Relaxed surfaces of VRuSi (P63/mmc)

Miller indices refer to the conventional cell with roughly a = 4.1 Å, c = 5.2 Å. A slab's termination, or an adsorbate's site, needn't be the most stable one. Unless it was free, the lattice is the bulk crystal's, which may come from another functional.

A (0001) slab (6 Ru, 6 Si and 6 V atoms, net moment 0.8 μB), relaxed in r2SCAN with the first 6 atoms held:
18
Lattice="4.2311 0 0 -2.1156 3.6643 0 0 0 28.3666" pbc="T T F"
V 0 0 12.301
Ru 2.116 1.221 13.556
Si 0 2.443 13.556
V 0 0 14.811
Si 2.116 1.221 16.066
Ru 0 2.443 16.066
V 0 0 7.551
Ru 2.116 1.221 8.348
Si 0 2.443 8.514
V 0 0 9.848
Si 2.116 1.221 10.956
Ru 0 2.443 11.039
V 0 0 17.324
Si 0 2.443 18.427
Ru 2.116 1.221 18.964
V 0 0 20.109
Ru 0 2.443 20.699
Si 2.116 1.221 21.359

A (0001) slab (12 Ru, 12 Si and 12 V atoms, net moment 6.2 μB), relaxed in r2SCAN with the first 14 atoms held:
36
Lattice="4.2311 0 0 0 7.3285 0 0 0 29.6217" pbc="T T F"
V 0 0 12.301
V 2.116 3.664 12.301
Ru 2.116 1.221 13.556
Si 0 2.443 13.556
Ru 0 4.886 13.556
Si 2.116 6.107 13.556
V 0 0 14.811
V 2.116 3.664 14.811
Si 2.116 1.221 16.066
Ru 0 2.443 16.066
Si 0 4.886 16.066
Ru 2.116 6.107 16.066
V 0 0 17.321
V 2.116 3.664 17.321
V 0 0 7.445
Si 0 2.475 8.209
Si 2.116 6.016 8.163
Ru 2.116 1.229 8.813
Ru 0 4.875 8.855
V 2.116 3.623 9.562
V 0 0.024 9.833
Ru 0 2.457 10.64
Ru 2.116 6.101 10.595
Si 2.116 1.223 11.176
Si 0 4.891 11.181
Si 0 2.441 18.446
Si 2.116 6.102 18.44
Ru 2.116 1.207 18.982
Ru 0 4.892 19.027
V 2.116 3.641 19.788
V 0 0.042 20.059
Ru 0 2.435 20.808
Ru 2.116 6.117 20.767
Si 2.116 1.189 21.413
Si 0 4.977 21.459
V 2.116 3.664 22.177

A (10-12) slab (10 Ru, 10 Si and 10 V atoms, net moment 2.9 μB), relaxed in r2SCAN with the first 10 atoms held:
30
Lattice="4.2311 0 0 0 8.8833 0 0 0 23.534" pbc="T T F"
Ru 0 0.113 10.041
Si 2.116 4.554 10.041
Ru 2.116 2.539 11.422
Si 0 6.981 11.422
V 0 4.256 11.767
V 2.116 8.698 11.767
Si 0 1.532 12.112
Ru 2.116 5.973 12.112
Si 2.116 3.958 13.493
Ru 0 8.4 13.493
Si 0 4.091 7.378
V 2.116 5.754 7.641
V 0 1.51 7.69
Ru 2.116 8.661 7.731
Ru 2.116 2.962 7.837
Si 0 7.556 7.764
Ru 0 5.622 9.373
Si 2.116 1.25 9.485
V 0 2.862 9.749
V 2.116 7.243 9.66
V 0 5.651 13.785
V 2.116 1.269 13.874
Si 2.116 7.263 14.049
Ru 0 2.891 14.161
Ru 2.116 5.55 15.697
Si 0 0.956 15.77
V 0 7.002 15.844
Ru 2.116 8.735 15.803
V 2.116 2.758 15.893
Si 0 4.421 16.156

A (10-13) slab (28 Ru, 28 Si and 28 V atoms, net moment 4.9 μB), relaxed in r2SCAN with the first 30 atoms held:
84
Lattice="4.2311 0 0 0 24.1701 0 0 0 25.2159" pbc="T T F"
Ru 0 8.094 10.959
Ru 2.116 20.179 10.959
V 0 10.838 11.086
V 2.116 22.923 11.086
Ru 2.116 1.496 11.213
Ru 0 13.581 11.213
Si 0 0.385 11.72
Si 2.116 12.47 11.72
V 0 3.129 11.847
V 2.116 15.214 11.847
Si 0 5.872 11.974
Si 2.116 17.957 11.974
Ru 2.116 4.761 12.481
Ru 0 16.846 12.481
V 2.116 7.505 12.608
V 0 19.59 12.608
Ru 2.116 10.248 12.735
Ru 0 22.333 12.735
Si 0 9.137 13.242
Si 2.116 21.222 13.242
V 0 11.881 13.369
V 2.116 23.966 13.369
Si 2.116 2.539 13.496
Si 0 14.624 13.496
Ru 0 1.428 14.003
Ru 2.116 13.513 14.003
V 0 4.171 14.13
V 2.116 16.257 14.13
Ru 0 6.915 14.257
Ru 2.116 19 14.257
Si 2.116 15.3 7.341
V 0 1.14 7.475
Si 0 3.734 7.531
Ru 2.116 2.533 7.841
V 2.116 5.334 8.012
V 0 17.574 8.04
Ru 0 14.836 8.313
Si 0 7.053 8.47
Si 2.116 19.095 8.538
Ru 2.116 8.156 8.635
Ru 0 20.262 8.587
Si 0 12.454 8.789
Si 2.116 0.369 8.907
V 0 9.853 8.878
V 2.116 21.866 8.854
Ru 0 23.348 9.115
Ru 2.116 16.702 9.247
Ru 2.116 11.25 9.318
V 2.116 13.895 9.55
V 0 2.039 9.634
Ru 0 4.885 9.759
Si 2.116 3.65 10.054
V 2.116 6.408 10.277
Si 0 15.912 10.309
V 0 18.523 10.313
Si 2.116 9.279 10.634
Si 0 21.394 10.574
Si 2.116 5.73 14.582
Si 0 17.785 14.642
V 2.116 8.601 14.939
V 0 20.657 14.903
Si 0 23.267 14.907
Si 2.116 11.359 15.162
Ru 0 10.124 15.457
V 0 12.97 15.582
V 2.116 1.115 15.666
Ru 2.116 3.759 15.898
Ru 2.116 22.477 15.969
Ru 0 15.831 16.101
V 0 5.156 16.338
Si 2.116 14.64 16.309
Si 0 2.555 16.427
V 2.116 17.314 16.362
Ru 2.116 6.853 16.581
Ru 0 18.917 16.629
Si 0 7.956 16.746
Si 2.116 20.085 16.678
Ru 0 0.173 16.903
V 2.116 9.675 17.204
V 0 21.606 17.176
Ru 2.116 12.476 17.375
Si 0 11.275 17.685
V 0 13.869 17.741
Si 2.116 23.879 17.875
